Relaxed crystal structures

Ta3W (Fm-3m), relaxed in PBEsol:
{"group": "Fm-3m", "cell": {"a": 6.484}, "sites": [["Ta", "4a", 0, 0, 0], ["Ta", "8c", 0.25, 0.25, 0.25], ["W", "4b", 0.5, 0.5, 0.5]]}
